Relaxed point defects in BAs (F-43m)

Each is one defect in a periodic cell, named by the atoms that it adds and removes. Nearby atoms may have rearranged, and its site needn't be the most stable one. Unless it was free, the lattice is the bulk crystal's, which may come from another functional.

One interstitial H atom (As27B27H, charge +1), loosely relaxed in HSE06:
55
Lattice="-7.1758 0 7.1758 0 7.1758 7.1758 -7.1758 7.1758 0" pbc="T T T"
B -2.417 0.016 2.42
B -4.76 2.391 2.381
B -0.012 2.392 2.385
B -7.113 4.757 2.405
As -3.574 3.588 3.574
As -5.958 5.986 3.589
As -8.365 8.372 3.587
B -7.132 2.43 4.734
B -4.771 0.011 4.767
B -2.389 2.394 4.782
B -9.562 4.786 4.782
B -4.759 4.784 4.78
B -7.171 7.171 4.78
As -5.964 3.6 5.965
As -8.366 5.98 5.969
As -3.576 5.988 5.975
As -10.756 8.37 5.968
As -5.973 8.367 5.965
As -8.362 10.754 5.974
B -7.062 0.112 7.016
B -9.553 2.399 7.163
B -4.795 2.375 7.16
B -11.947 4.785 7.168
B -7.17 4.784 7.166
H -0.981 6.725 7.23
B -9.563 7.174 7.168
B -4.78 7.172 7.169
B -7.169 9.558 7.169
B -9.608 11.901 7.174
As -3.577 8.368 8.343
As -5.959 10.748 8.343
As -8.366 3.593 8.356
As -10.754 5.978 8.357
As -5.977 5.977 8.356
As -13.155 8.379 8.372
As -8.366 8.365 8.356
As -10.795 10.726 8.37
As -8.523 12.971 8.552
B -9.562 4.783 9.559
B -4.794 4.777 9.561
B -11.955 7.166 9.554
B -7.167 7.175 9.556
B -9.567 9.552 9.555
As -8.364 5.981 10.741
As -10.765 8.366 10.749
As -5.963 8.372 10.731
As -8.382 10.762 10.744
As -13.16 10.757 10.754
As -10.777 13.141 10.764
B -7.182 4.783 11.949
B -9.551 7.177 11.942
B -11.957 9.564 11.951
As -8.366 8.453 13.059
As -10.761 10.762 13.137
As -13.121 13.138 13.103

One interstitial H atom (As27B27H, atomic moments summing to 0.6 μB), relaxed in HSE06:
55
Lattice="-7.1758 0 7.1758 0 7.1758 7.1758 -7.1758 7.1758 0" pbc="T T T"
As -3.587 3.59 3.563
As -5.984 5.983 3.558
As -8.37 8.367 3.559
B -2.387 2.394 4.764
B -4.781 4.792 4.763
B -7.179 7.173 4.765
As -5.977 3.593 5.952
As -8.374 5.979 5.958
As -3.585 5.982 5.962
As -10.761 8.374 5.953
As -5.983 8.369 5.958
As -8.371 10.765 5.963
B -6.979 0.198 6.961
B -4.781 2.397 7.154
B -2.451 4.724 7.158
B -7.175 4.784 7.156
B -9.568 7.177 7.157
B -4.786 7.173 7.161
B -7.179 9.565 7.161
H -7.71 13.848 7.61
As -8.371 3.589 8.347
As -10.763 5.982 8.347
As -13.12 8.409 8.329
As -3.584 8.366 8.345
As -10.794 10.733 8.349
As -5.985 10.767 8.345
As -5.982 5.977 8.35
As -8.375 8.37 8.351
As -8.655 12.874 8.62
B -7.177 2.388 9.54
B -9.567 4.786 9.549
B -11.964 7.176 9.54
B -7.174 7.178 9.55
B -4.781 9.57 9.544
B -4.793 4.779 9.555
B -2.444 7.182 9.599
B -9.573 9.561 9.554
B -7.168 11.913 9.594
As -8.37 5.982 10.74
As -10.768 8.363 10.744
As -5.977 8.376 10.735
As -13.166 10.76 10.745
As -8.371 10.744 10.76
As -10.788 13.155 10.764
B -7.177 4.795 11.948
B -9.556 7.176 11.947
B -4.771 7.178 11.929
B -11.963 9.565 11.944
B -7.173 9.586 11.926
B -9.571 11.957 11.95
As -8.357 8.416 13.088
As -10.768 10.761 13.138
As -13.116 13.17 13.091
B -9.558 9.564 14.332
B -11.965 11.969 14.333

One interstitial H atom (As27B27H, charge -1), loosely relaxed in HSE06:
55
Lattice="-7.1758 0 7.1758 0 7.1758 7.1758 -7.1758 7.1758 0" pbc="T T T"
B -6.827 6.828 0.366
H -6.148 6.147 1.108
As -3.608 3.606 3.56
As -6.002 5.999 3.562
As -8.387 8.384 3.563
B -2.409 2.409 4.766
B -4.809 4.805 4.768
B -7.192 7.189 4.772
As -6.006 3.601 5.951
As -8.389 5.993 5.96
As -3.605 6.002 5.951
As -10.784 8.391 5.961
As -5.996 8.386 5.96
As -8.393 10.784 5.963
B -4.799 2.43 7.164
B -7.193 4.797 7.163
B -2.432 4.8 7.164
B -9.582 7.192 7.163
B -4.799 7.19 7.163
B -7.196 9.579 7.163
As -8.392 3.592 8.342
As -10.783 5.999 8.345
As -3.596 8.39 8.342
As -6.003 10.78 8.344
As -5.997 5.994 8.354
As -13.115 8.431 8.393
As -8.39 8.386 8.356
As -10.783 10.783 8.353
As -8.432 13.114 8.395
B -9.581 4.803 9.545
B -4.806 9.58 9.544
B -7.186 2.417 9.556
B -4.802 4.8 9.561
B -11.945 7.218 9.584
B -7.193 7.191 9.559
B -2.421 7.184 9.556
B -9.586 9.583 9.563
B -7.222 11.94 9.585
As -8.397 6.001 10.749
As -6.003 8.395 10.749
As -10.758 8.382 10.764
As -13.175 10.78 10.752
As -8.388 10.756 10.763
As -10.782 13.173 10.752
B -7.194 4.805 11.941
B -4.806 7.192 11.939
B -11.969 9.581 11.949
B -9.585 11.966 11.949
B -9.575 7.217 11.958
B -7.22 9.57 11.959
As -10.761 10.758 13.14
As -13.136 13.136 13.106
As -8.337 8.331 13.165
B -9.56 9.556 14.305
B -11.943 11.94 14.299
